Relaxed structures from a DFT study of a free-standing (111) film of 3 cation layers cut from rhombohedral (R3) HfO2; indexed on a 5.1 × 5.1 × 5.1 Å cell, bare, faces named by its polarization as cut

They can include metastable forms, forms that only their symmetry keeps from distorting, and reference structures, such as a clean host or a free molecule. Many lattices were held, and may come from another functional. Learned potentials proposed many of the starting structures, and made any amorphous part.

A film (12 Hf and 24 O atoms), relaxed in r2SCAN+rVV10:
36
Lattice="7.1319 0 0 3.5659 6.1764 0 0 0 22.1" pbc="T T F"
O 7.696 5.592 7.015
O 5.342 3.557 7.272
O 8.782 3.022 7.415
O 3.645 5.949 7.457
Hf 3.511 3.838 8.003
Hf 5.308 0.569 8.132
Hf 7.07 4.08 8.116
Hf 1.584 1.089 8.238
O 3.591 1.709 8.182
O 6.874 1.919 8.8
O 8.999 4.991 9.149
O 5.83 5.525 9.155
O 4.027 3.612 9.972
O 1.763 1.676 10.265
O 5.069 1.053 10.376
O 7.165 3.897 10.504
Hf 6.912 1.898 10.943
Hf 5.27 4.915 11.023
Hf 3.475 2.083 11.244
Hf 8.7 5.221 11.167
O 3.548 5.974 11.159
O 6.846 6.135 11.797
O 5.356 3.034 12.071
O 2.265 3.57 12.163
O 7.583 1.751 12.925
O 5.08 5.244 13.301
O 8.858 5.876 13.277
O 3.591 1.923 13.419
Hf 6.83 6.106 13.883
Hf 1.779 2.983 14.067
Hf 5.138 3.214 14.111
Hf 7.023 0.226 14.195
O 7.144 4.109 14.489
O 3.385 4.136 14.854
O 1.8 1.066 14.987
O 5.873 1.614 15.085

A film (12 Hf and 24 O atoms), relaxed in r2SCAN+rVV10:
36
Lattice="7.1319 0 0 3.5659 6.1764 0 0 0 22.2" pbc="T T F"
O 7.678 5.591 6.989
O 5.32 3.57 7.26
O 8.752 3.017 7.394
O 3.63 5.961 7.449
Hf 3.478 3.84 7.981
Hf 5.285 0.567 8.115
O 3.568 1.711 8.145
Hf 7.051 4.086 8.091
Hf 1.569 1.093 8.231
O 6.845 1.93 8.79
O 8.986 4.989 9.124
O 5.819 5.522 9.148
O 3.955 3.628 9.949
O 5.037 1.01 10.334
O 1.745 1.683 10.255
O 7.175 3.907 10.522
Hf 6.888 1.88 10.902
Hf 5.256 4.893 11.004
Hf 8.691 5.212 11.165
O 3.567 5.991 11.216
Hf 3.468 2.08 11.255
O 6.78 6.158 11.811
O 5.319 2.987 11.899
O 2.24 3.525 12.184
O 7.277 1.902 13.037
O 8.857 5.936 13.177
O 5.12 5.038 13.371
O 3.696 1.952 13.483
Hf 5.646 2.899 13.93
Hf 6.844 6.076 13.884
Hf 1.897 2.983 14.122
Hf 7.013 0.009 14.269
O 7.257 4.113 14.544
O 1.791 1.002 14.872
O 3.075 4.318 14.998
O 5.918 1.404 15.211

A film (12 Hf and 24 O atoms), relaxed in r2SCAN+rVV10:
36
Lattice="7.1319 0 0 3.5659 6.1764 0 0 0 21.5" pbc="T T F"
O 0.08 0.025 6.994
O 5.427 3.116 6.993
O 8.803 3.002 7.148
O 7.019 6.09 7.147
Hf 1.729 0.977 7.823
Hf 7.077 4.065 7.823
Hf 5.347 1.005 7.892
Hf 3.565 4.094 7.892
O 3.668 2.095 8.509
O 9.015 5.184 8.508
O 6.996 1.961 8.689
O 5.215 5.049 8.691
O 1.85 1.05 9.915
O 7.201 4.135 9.916
O 5.197 0.919 10.093
O 3.412 4.007 10.091
Hf 3.509 2.004 10.722
Hf 8.858 5.092 10.721
Hf 7.105 2.021 10.777
Hf 5.322 5.109 10.778
O 0.07 0.017 11.408
O 5.417 3.107 11.407
O 8.762 2.979 11.585
O 6.977 6.069 11.582
O 3.617 2.066 12.81
O 8.963 5.158 12.809
O 6.946 1.929 12.99
O 5.166 5.018 12.993
Hf 5.269 3.017 13.607
Hf 10.617 6.105 13.608
Hf 8.884 3.05 13.677
Hf 7.102 6.138 13.676
O 1.81 1.025 14.352
O 7.161 4.111 14.352
O 5.183 0.915 14.507
O 3.399 4.005 14.505
